Relaxed point defects in KPdNb7O19 (Pc)

Each is one defect in a periodic cell, named by the atoms that it adds and removes. Nearby atoms may have rearranged, and its site needn't be the most stable one. Unless it was free, the lattice is the bulk crystal's, which may come from another functional.

N in place of one O atom (K4NNb28O75Pd4, charge +1), loosely relaxed in r2SCAN:
112
Lattice="-9.0449 0 7.7718 -9.0338 0 -7.8219 -0.0055 -10.1366 7.7969" pbc="T T T"
O -8.338 -1.368 -5.328
O -12.961 -0.048 -3.968
Pd -9.164 -2.495 -3.859
O -9.973 -3.665 -2.418
O -8.372 -1.416 -2.365
O -7.036 -3.805 -2.066
O -11.28 -1.298 -2.095
O -15.002 -0.042 -2.07
O -5.912 -0.021 -2.05
Nb -8.475 -5.11 -1.988
Nb -12.916 -0.085 -1.918
Nb -3.838 -0.046 -1.895
Nb -11.824 -3.282 -1.847
Nb -6.517 -1.939 -1.772
O -13.575 -2.177 -1.695
O -4.512 -2.155 -1.711
Nb -9.668 -0.059 -1.685
O -9.915 -6.51 -1.505
O -8.711 -4.571 -0.087
Pd -9.163 -7.612 0.004
K -5.377 -5.028 0.001
O -11.643 -3.377 -0.018
O -6.748 -1.92 0.034
O -15.816 -1.781 0.01
O -9.606 -0.483 0.068
O -0.578 -0.495 0.088
O -8.374 -8.717 1.511
O -9.952 -6.462 1.472
O -7.068 -6.318 1.688
Nb -8.498 -4.963 1.725
O -13.508 -2.039 1.653
O -4.495 -2.03 1.715
O -11.271 -8.853 1.769
O -16.044 -3.777 1.776
O -12.555 -5.037 1.908
O -6.981 -3.798 1.933
Nb -11.813 -6.851 2.038
O -3.474 -5.055 1.954
O -11.218 -1.202 2.048
Nb -6.517 -8.136 2.076
Nb -11.874 -3.171 2.091
Nb -2.848 -3.143 2.135
Nb -15.491 -1.917 2.112
O -2.211 -1.188 2.083
Nb -9.682 -10.045 2.19
Nb -6.461 -1.921 2.175
O -9.934 -3.674 2.396
O -0.913 -3.542 2.485
O -8.376 -1.424 2.467
O -8.495 -5.492 3.773
O -12.936 -0.033 3.811
O -6.698 -8.028 3.89
O -11.604 -6.77 3.866
O -2.45 -6.82 3.876
K -14.459 -5.082 3.885
K -5.497 -5.071 3.913
O -12.304 -3.198 3.868
O -3.322 -3.197 3.9
Pd -9.183 -2.568 3.923
O -15.145 -2.177 3.881
O -6.142 -2.244 3.95
O -9.661 -9.674 3.952
O -9.984 -3.724 5.41
O -8.399 -1.437 5.395
O -13.52 -8.083 5.536
Nb -8.591 -5.229 5.542
O -4.444 -8.075 5.56
O -11.264 -1.294 5.689
O -12.556 -5.097 5.785
O -3.512 -5.113 5.776
O -16.06 -6.33 5.942
O -11.255 -8.957 5.957
O -2.186 -8.95 5.989
Nb -15.493 -8.231 5.991
Nb -6.412 -8.175 6.022
Nb -11.897 -6.991 5.956
Nb -2.81 -6.948 5.991
O -7.026 -6.327 5.968
O -7.235 -3.832 6.013
Nb -11.869 -3.278 5.965
Nb -6.552 -2.016 6.049
O -9.91 -6.571 6.136
Nb -9.67 -0.089 6.101
O -8.259 -8.854 6.237
O -17.394 -8.752 6.313
O -3.965 -10.063 7.744
O -13.015 -10.033 7.717
Pd -9.102 -7.643 7.724
O -12.264 -6.9 7.74
O -15.1 -8.069 7.765
O -6.064 -8.052 7.81
O -3.238 -6.915 7.775
K -5.399 -5.085 7.796
O -11.734 -3.313 7.8
O -9.692 -5.118 8.299
N -9.85 -6.367 8.971
O -8.361 -8.709 9.321
O -11.24 -8.845 9.56
O -7.045 -6.287 9.582
O -14.975 -10.091 9.743
Nb -12.878 -10.102 9.769
O -5.975 -10.101 9.774
Nb -3.881 -10.074 9.805
Nb -11.864 -6.871 9.845
Nb -6.51 -8.098 9.895
Nb -8.512 -4.962 9.905
Nb -9.65 -10.031 9.989
O -4.498 -7.975 9.99
O -13.534 -7.944 9.952
O -6.736 -8.063 11.718
O -8.7 -5.53 11.702
O -9.619 -9.665 11.753

N in place of one O atom (K4NNb28O75Pd4, charge +3), loosely relaxed in r2SCAN:
112
Lattice="-9.0449 0 7.7718 -9.0338 0 -7.8219 -0.0055 -10.1366 7.7969" pbc="T T T"
O -8.372 -1.396 -5.318
O -12.916 -0.043 -3.934
Pd -9.154 -2.52 -3.841
O -8.363 -1.378 -2.381
O -9.926 -3.635 -2.339
Nb -8.469 -5.083 -2.196
O -11.247 -1.256 -2.043
Nb -12.879 -0.001 -1.87
Nb -11.81 -3.204 -1.821
Nb -3.824 -0.031 -1.825
O -7.157 -3.761 -1.718
O -13.537 -2.119 -1.695
O -4.499 -2.129 -1.657
Nb -6.501 -1.894 -1.726
Nb -9.623 -0.023 -1.668
O -9.823 -6.179 -1.24
K -5.411 -4.97 0.034
O -11.73 -3.402 0.012
O -15.783 -1.88 0.031
Pd -9.095 -7.492 0.076
O -6.733 -1.72 0.062
O -9.608 -0.455 0.084
O -0.501 -0.47 0.122
O -9.925 -6.334 1.491
O -8.376 -8.673 1.562
O -4.486 -2.077 1.729
O -13.535 -2.018 1.716
O -11.286 -8.873 1.785
O -7.049 -6.293 1.806
O -7.188 -3.784 1.794
Nb -11.928 -6.883 1.927
O -16.017 -3.8 1.917
O -12.55 -5.061 2.021
O -3.454 -5.115 2.048
Nb -11.888 -3.141 2.134
O -11.244 -1.194 2.059
O -2.185 -1.232 2.086
Nb -3.86 -0.023 2.052
Nb -9.667 -10.011 2.203
Nb -6.492 -8.12 2.164
Nb -2.788 -3.19 2.172
Nb -6.474 -2.001 2.159
Nb -15.519 -1.915 2.176
O -13.564 -7.915 2.264
Nb -8.557 -5.119 2.266
O -9.955 -3.641 2.398
O -0.892 -3.669 2.498
O -8.358 -1.373 2.478
O -11.435 -6.841 3.831
O -17.533 -5.465 3.795
N -2.592 -6.994 3.861
K -14.513 -5.039 3.914
O -3.28 -3.197 3.941
O -12.304 -3.149 3.905
Pd -9.171 -2.528 3.917
O -15.181 -2.245 3.946
O -6.13 -2.24 3.933
O -9.644 -9.662 3.971
O -6.698 -7.997 3.979
O -8.542 -5.542 4.022
K -5.419 -5.12 3.984
O -9.957 -3.672 5.391
O -8.375 -1.421 5.409
O -13.497 -8.044 5.512
O -14.985 -10.12 5.75
O -4.424 -8.025 5.685
Nb -11.785 -6.926 5.673
O -12.495 -5.09 5.717
O -5.922 -10.117 5.758
O -3.323 -5.137 5.758
O -7.025 -3.783 5.817
O -11.244 -1.266 5.779
O -11.23 -8.904 6
Nb -15.458 -8.137 6.037
O -16.016 -6.275 5.967
Nb -8.465 -5.024 6.009
Nb -11.813 -3.249 5.993
O -2.156 -8.932 6.09
Nb -6.379 -8.153 6.087
Nb -2.696 -6.95 6.051
O -7.019 -6.29 6.13
Nb -6.489 -1.904 6.051
Nb -9.601 -0.057 6.142
O -17.409 -8.65 6.335
O -8.325 -8.705 6.345
O -9.97 -6.488 6.325
O -12.482 -6.867 7.612
O -13.026 -10.003 7.759
O -3.994 -10.017 7.798
O -15.14 -8.066 7.822
Pd -9.181 -7.591 7.808
O -3.275 -6.886 7.845
K -5.32 -4.964 7.827
O -8.788 -4.49 7.802
O -11.698 -3.427 7.827
O -6.074 -8.121 7.88
O -8.413 -8.688 9.331
Nb -11.913 -6.89 9.332
O -9.998 -6.42 9.254
O -7.081 -6.335 9.516
O -11.281 -8.844 9.585
Nb -8.457 -5.009 9.622
O -15.016 -10.095 9.82
Nb -12.918 -10.095 9.832
O -5.956 -10.127 9.859
Nb -6.544 -8.2 9.945
Nb -9.677 -10.054 10.011
O -13.547 -7.961 9.965
O -12.917 -10.119 11.673
O -6.818 -8.059 11.741
O -9.67 -9.674 11.781
O -10.505 -7.162 11.995

N in place of one O atom (K4NNb28O75Pd4, atomic moments summing to 0.7 μB), loosely relaxed in r2SCAN:
112
Lattice="-9.0449 0 7.7718 -9.0338 0 -7.8219 -0.0055 -10.1366 7.7969" pbc="T T T"
O -8.367 -1.421 -5.393
O -12.984 -0.1 -3.993
Pd -9.179 -2.539 -3.921
O -9.964 -3.659 -2.415
O -8.395 -1.419 -2.429
O -7.033 -3.776 -2.108
O -11.279 -1.268 -2.138
Nb -11.843 -3.245 -1.855
Nb -12.9 -0.008 -1.939
Nb -3.867 -0.007 -1.916
Nb -8.509 -5.018 -1.82
Nb -6.511 -1.932 -1.796
O -13.559 -2.148 -1.717
O -4.522 -2.149 -1.696
Nb -9.664 -0.062 -1.736
O -9.949 -6.509 -1.542
Pd -9.175 -7.609 -0.026
K -5.457 -5.008 0.019
O -8.622 -4.683 -0.018
O -11.643 -3.356 -0.032
O -6.798 -1.951 0.007
O -15.853 -1.901 -0.019
O -9.649 -0.475 0.022
O -0.601 -0.484 0.042
O -8.396 -8.731 1.468
O -9.952 -6.483 1.48
O -13.531 -2.083 1.626
O -4.5 -2.085 1.657
O -11.278 -8.874 1.755
O -7.029 -6.361 1.788
O -12.555 -5.066 1.899
O -3.544 -5.053 1.929
O -15.986 -3.837 1.94
O -14.999 -0.001 1.87
Nb -11.824 -6.886 2.043
O -7.012 -3.832 2.017
O -11.252 -1.219 2.035
Nb -6.524 -8.208 2.098
Nb -8.501 -5.111 2.079
Nb -11.872 -3.205 2.085
Nb -2.854 -3.188 2.106
Nb -15.491 -1.994 2.094
Nb -6.47 -1.976 2.126
O -2.217 -1.214 2.052
Nb -9.676 -10.082 2.156
O -9.964 -3.644 2.36
O -0.928 -3.631 2.383
O -8.379 -1.413 2.404
O -17.664 -5.455 3.85
O -13 -0.108 3.808
O -9.641 -9.666 3.913
O -6.776 -8.162 3.908
O -11.619 -6.796 3.869
O -2.57 -6.799 3.882
O -8.611 -5.442 3.886
K -14.497 -5.104 3.896
K -5.479 -5.103 3.935
O -12.336 -3.21 3.86
O -3.29 -3.208 3.886
Pd -9.19 -2.536 3.874
O -15.15 -2.076 3.879
O -6.108 -2.075 3.905
O -9.977 -3.655 5.377
O -8.401 -1.418 5.365
O -13.518 -8.062 5.539
O -4.485 -8.061 5.556
O -7.026 -3.778 5.717
O -11.289 -1.268 5.661
O -14.989 -10.132 5.758
O -5.956 -10.135 5.79
O -12.566 -5.082 5.779
O -3.522 -5.084 5.806
O -11.244 -8.922 5.93
O -2.212 -8.927 5.947
O -16.05 -6.3 5.902
Nb -11.854 -3.247 5.94
Nb -15.496 -8.142 5.998
Nb -6.466 -8.146 6.028
Nb -11.868 -6.925 5.977
Nb -2.83 -6.928 6.003
O -7.039 -6.306 5.951
Nb -8.521 -5.003 5.984
Nb -6.515 -1.925 6.007
Nb -9.677 -0.068 6.057
O -8.351 -8.755 6.307
O -17.399 -8.739 6.282
O -9.961 -6.493 6.28
O -12.989 -10.077 7.704
O -3.95 -10.083 7.729
O -15.129 -8.065 7.78
O -6.08 -8.057 7.805
Pd -9.193 -7.594 7.81
O -12.332 -6.903 7.76
O -3.273 -6.929 7.785
K -5.439 -5.048 7.818
O -8.667 -4.637 7.783
O -11.654 -3.364 7.766
N -9.933 -6.509 9.192
O -8.379 -8.746 9.281
O -11.296 -8.878 9.571
O -7.037 -6.358 9.603
O -5.961 -10.135 9.69
Nb -12.919 -10.127 9.759
Nb -3.88 -10.11 9.782
Nb -11.905 -6.883 9.84
Nb -6.508 -8.18 9.9
Nb -8.506 -5.059 9.879
Nb -9.686 -10.065 9.959
O -13.572 -8.028 9.973
O -4.508 -8.004 10.003
O -9.64 -9.656 11.718
O -6.771 -8.176 11.71

N in place of one O atom (K4NNb28O75Pd4, charge +2, atomic moments summing to 0.8 μB), loosely relaxed in r2SCAN:
112
Lattice="-9.0449 0 7.7718 -9.0338 0 -7.8219 -0.0055 -10.1366 7.7969" pbc="T T T"
O -8.349 -1.395 -5.342
O -12.971 -0.035 -3.969
Pd -9.173 -2.525 -3.88
O -9.978 -3.693 -2.443
O -8.381 -1.455 -2.383
O -11.281 -1.315 -2.107
O -15.007 -0.045 -2.056
O -5.909 -0.023 -2.054
O -7.018 -3.804 -2.047
Nb -8.463 -5.096 -1.934
Nb -12.913 -0.093 -1.917
Nb -3.837 -0.046 -1.893
Nb -11.826 -3.297 -1.845
Nb -6.512 -1.934 -1.753
O -13.571 -2.175 -1.692
O -4.513 -2.164 -1.686
Nb -9.667 -0.095 -1.699
O -9.913 -6.501 -1.518
O -8.743 -4.521 -0.078
Pd -9.174 -7.603 -0.007
K -5.363 -5.035 0.005
O -11.647 -3.383 -0.017
O -6.774 -1.891 0.044
O -15.808 -1.837 0.033
O -9.618 -0.479 0.062
O -0.572 -0.495 0.086
O -8.402 -8.713 1.509
O -9.954 -6.447 1.459
O -7.084 -6.302 1.667
Nb -8.515 -4.938 1.736
O -13.499 -2.021 1.661
O -4.507 -2.027 1.701
O -11.279 -8.854 1.772
O -12.562 -5.039 1.912
O -15.973 -3.767 1.871
O -6.984 -3.794 1.928
Nb -11.812 -6.852 2.032
O -3.489 -5.06 1.962
Nb -6.58 -8.113 2.067
Nb -11.887 -3.18 2.097
Nb -2.883 -3.153 2.132
Nb -15.47 -1.834 2.136
O -11.215 -1.2 2.052
O -2.225 -1.195 2.079
Nb -9.703 -10.067 2.181
O -4.521 -7.897 2.227
Nb -6.468 -1.919 2.182
O -9.947 -3.663 2.411
O -0.932 -3.58 2.455
O -8.382 -1.424 2.474
O -8.492 -5.489 3.756
O -12.937 -0.013 3.806
O -9.661 -9.705 3.943
O -6.727 -8.03 3.882
O -11.59 -6.779 3.861
O -2.403 -6.807 3.865
O -17.632 -5.518 3.893
K -14.446 -5.103 3.914
K -5.513 -5.064 3.92
O -12.315 -3.198 3.875
O -3.33 -3.194 3.9
Pd -9.184 -2.563 3.935
O -15.141 -2.135 3.894
O -6.144 -2.238 3.954
O -9.984 -3.725 5.415
O -8.395 -1.439 5.405
Nb -8.584 -5.225 5.524
O -13.52 -8.08 5.55
O -4.449 -8.067 5.551
O -11.269 -1.298 5.694
O -12.544 -5.112 5.787
O -3.524 -5.119 5.767
O -11.249 -8.973 5.946
Nb -11.896 -7.006 5.939
O -2.19 -8.951 5.982
Nb -15.501 -8.235 6.005
Nb -6.409 -8.183 6.015
Nb -2.807 -6.947 5.981
O -16.064 -6.33 5.99
O -7.045 -6.342 5.967
O -7.226 -3.839 5.996
Nb -11.868 -3.286 5.97
O -9.904 -6.58 6.106
Nb -6.546 -2.017 6.061
Nb -9.673 -0.093 6.097
O -8.258 -8.88 6.23
O -17.398 -8.749 6.309
O -3.974 -10.051 7.743
O -13.015 -10.018 7.718
Pd -9.113 -7.661 7.675
O -15.086 -8.079 7.777
O -6.082 -8.051 7.806
O -12.192 -6.9 7.752
O -3.219 -6.914 7.766
K -5.408 -5.1 7.8
O -11.703 -3.354 7.803
O -9.524 -5.179 8.27
N -9.844 -6.365 8.826
O -8.375 -8.708 9.303
O -7.132 -6.296 9.545
O -11.243 -8.832 9.562
O -14.967 -10.062 9.737
Nb -12.859 -10.106 9.764
O -5.988 -10.09 9.786
Nb -3.893 -10.068 9.805
Nb -6.524 -8.102 9.893
Nb -11.936 -6.902 9.868
Nb -9.646 -10.037 9.99
O -4.513 -7.958 9.974
Nb -8.419 -4.862 9.986
O -6.723 -8.026 11.72
O -9.616 -9.661 11.752

N in place of one O atom (K8NNb56O151Pd8, charge -1), loosely relaxed in r2SCAN:
224
Lattice="-0.0111 0 15.5937 -9.0449 -10.1366 7.7718 9.0449 -10.1366 -7.7718" pbc="T T T"
O 6.833 -11.329 -5.706
Nb 8.416 -10.065 -5.586
O 5.767 -13.305 -3.879
O 5.085 -10.199 -3.937
O 8.448 -9.648 -3.828
O 4.554 -8.051 -2.205
O 6.8 -11.383 -2.099
O 3.084 -10.131 -1.973
Nb 5.174 -10.142 -1.888
Nb 2.542 -12.065 -1.762
O 6.832 -8.914 -1.814
O 4.527 -12.266 -1.664
Nb 8.413 -10.193 -1.688
Nb 2.589 -8.137 -1.74
K 3.584 -15.161 0.04
O 0.43 -14.817 0.012
O 2.243 -12.085 0.041
O 5.09 -10.049 -0.039
O 2.946 -8.07 0.042
O 5.755 -6.92 0.022
O 0.429 -4.672 0.017
O 8.44 -10.614 0.068
K 3.59 -5.016 0.061
O 0.642 -18.856 1.493
O -0.922 -16.609 1.512
O 0.65 -8.728 1.507
O -0.916 -6.478 1.511
O 4.55 -12.208 1.693
O 2.015 -16.5 1.821
O 6.798 -8.862 1.811
O 2.014 -6.36 1.82
O 3.082 -10.134 1.925
Nb 5.174 -10.119 2.011
Nb 0.541 -15.255 2.11
O 2.034 -13.97 2.06
O -2.213 -11.355 2.06
O 6.824 -11.336 2.084
Nb 2.535 -8.198 2.137
Nb 0.528 -5.119 2.114
O 2.032 -3.841 2.057
Nb 2.587 -12.122 2.155
Nb -0.638 -10.07 2.187
Nb 8.401 -10.079 2.213
O 4.524 -7.989 2.233
O -0.915 -13.777 2.39
O 0.67 -11.544 2.437
O -0.912 -3.636 2.394
O 0.673 -1.405 2.433
O -3.956 -10.247 3.834
O -2.667 -6.788 3.845
O -2.601 -16.925 3.899
O 0.42 -15.596 3.912
O -3.281 -13.352 3.896
O 5.774 -13.328 3.925
Pd -0.141 -12.67 3.906
O 2.938 -12.196 3.938
O 5.081 -10.198 3.861
O -0.603 -9.659 3.945
O 2.248 -8.182 3.942
O 0.427 -5.46 3.914
Pd -0.136 -2.529 3.903
K 3.631 -15.236 3.963
O 8.436 -9.657 3.97
K 3.583 -5.11 3.955
O -0.922 -13.796 5.412
O 0.641 -11.546 5.398
O -0.912 -3.654 5.408
O 0.643 -1.409 5.397
O -4.5 -8.077 5.547
O 4.548 -8.05 5.591
O 2.009 -13.905 5.714
O -2.244 -11.405 5.687
O 6.791 -11.382 5.702
O 2.007 -3.778 5.713
O -3.528 -15.212 5.823
O -5.963 -10.139 5.797
O 3.078 -10.13 5.824
O -3.512 -5.053 5.81
Nb -3.874 -10.148 5.882
Nb 5.171 -10.144 5.908
O -2.217 -8.928 5.949
Nb -2.831 -17.058 6.016
O 2.038 -16.436 5.951
Nb 0.541 -15.156 6.004
Nb -2.798 -13.383 5.972
Nb -6.509 -12.069 6.01
Nb 2.531 -12.063 6.034
O 6.827 -8.912 5.985
Nb -6.458 -8.147 6.019
Nb -2.836 -6.923 5.987
O 2.036 -6.295 5.957
Nb 0.526 -5.02 6.014
Nb -2.79 -3.236 5.965
O -4.519 -12.284 6.105
O 4.519 -12.267 6.134
Nb -0.636 -10.196 6.088
Nb 8.401 -10.201 6.109
Nb 2.584 -8.139 6.056
O 0.666 -18.857 6.33
O -0.923 -16.627 6.288
O 0.67 -8.726 6.332
O -0.92 -6.496 6.282
O -3.955 -10.086 7.732
O -3.323 -6.918 7.733
Pd -0.147 -17.736 7.801
O 0.424 -14.819 7.807
O -2.598 -13.485 7.797
O -6.801 -12.091 7.813
O 2.233 -12.082 7.837
O -0.605 -10.612 7.845
O 5.084 -10.047 7.758
O -6.123 -8.078 7.803
O 2.939 -8.067 7.838
Pd -0.148 -7.597 7.803
O 5.749 -6.92 7.819
O 0.428 -4.675 7.812
O -2.566 -3.289 7.784
K 3.583 -15.163 7.855
O 8.435 -10.612 7.868
K 3.579 -5.017 7.856
O 0.628 -18.861 9.292
O -0.928 -16.609 9.308
O 0.641 -8.72 9.297
O -0.899 -6.474 9.319
O -4.498 -12.226 9.461
O 4.542 -12.201 9.487
O 2.006 -16.502 9.62
O -2.252 -8.879 9.592
O 6.791 -8.861 9.608
O 2.009 -6.357 9.619
O -3.527 -15.192 9.721
O -5.973 -10.146 9.695
O 3.072 -10.13 9.721
O -3.549 -5.011 9.662
Nb -3.88 -10.115 9.785
Nb 5.162 -10.112 9.807
O 2.029 -3.844 9.849
Nb -2.802 -17.018 9.87
Nb 0.534 -15.253 9.905
O 2.027 -13.968 9.853
Nb -2.833 -13.337 9.913
Nb -6.459 -12.133 9.928
O -2.217 -11.352 9.855
Nb -6.507 -8.207 9.909
Nb 2.523 -8.19 9.934
Nb -2.798 -6.879 9.922
Nb 0.508 -5.119 9.917
Nb -2.848 -3.225 9.909
Nb 2.578 -12.118 9.952
Nb -0.645 -10.06 9.986
O -4.536 -8.033 9.987
O 4.517 -7.99 10.029
O -0.922 -13.776 10.183
O 0.662 -11.543 10.231
O -0.922 -3.638 10.193
O 0.667 -1.41 10.233
O -3.961 -10.249 11.634
O -2.605 -16.925 11.696
O 0.416 -15.591 11.707
K 3.594 -15.24 11.744
O -3.287 -13.35 11.691
Pd -0.146 -12.671 11.699
O -6.105 -12.21 11.709
O 2.932 -12.199 11.733
O -0.604 -9.66 11.748
O -6.818 -8.19 11.711
O 2.24 -8.179 11.74
N -2.689 -6.719 11.729
O 0.438 -5.452 11.721
Pd -0.146 -2.531 11.704
K 3.576 -5.112 11.752
O -0.93 -13.796 13.207
O 0.641 -11.554 13.193
O -0.923 -3.658 13.214
O 0.64 -1.413 13.196
O -4.496 -8.103 13.385
O 2.005 -13.907 13.513
O -2.251 -11.405 13.487
O 2.017 -3.777 13.521
O -3.535 -15.212 13.619
O -5.976 -10.145 13.594
O 2.025 -16.435 13.742
Nb -3.886 -10.152 13.684
O -3.529 -5.034 13.691
Nb -2.838 -17.059 13.813
Nb 0.53 -15.152 13.802
Nb -2.807 -13.383 13.769
Nb -6.521 -12.077 13.807
O -2.213 -8.934 13.78
Nb -6.452 -8.148 13.82
Nb -2.789 -6.945 13.75
O 2.029 -6.295 13.762
Nb 0.528 -5.002 13.809
Nb -2.81 -3.253 13.782
O -4.529 -12.291 13.901
Nb -0.633 -10.211 13.888
O 0.656 -18.859 14.125
O -0.929 -16.625 14.085
O 0.669 -8.736 14.136
O -0.902 -6.504 14.095
O -3.967 -10.1 15.533
Pd -0.151 -17.735 15.597
O -2.603 -13.486 15.594
O -6.808 -12.094 15.61
O -0.598 -10.63 15.645
O -6.136 -8.083 15.608
Pd -0.141 -7.607 15.608
O -3.334 -6.891 15.588
O -2.567 -3.27 15.609
O -4.503 -12.23 17.262
O -2.26 -8.882 17.37
O -3.536 -15.194 17.517
O -5.977 -10.15 17.494
O -3.531 -5.023 17.507
Nb -3.889 -10.124 17.579
Nb -2.832 -6.881 17.591
Nb -2.808 -17.019 17.667
Nb -2.838 -13.344 17.711
Nb -6.467 -12.143 17.726
Nb -6.528 -8.215 17.701
Nb -2.835 -3.193 17.705
O -4.542 -8.024 17.786
O -6.111 -12.213 19.509
O -6.831 -8.198 19.504
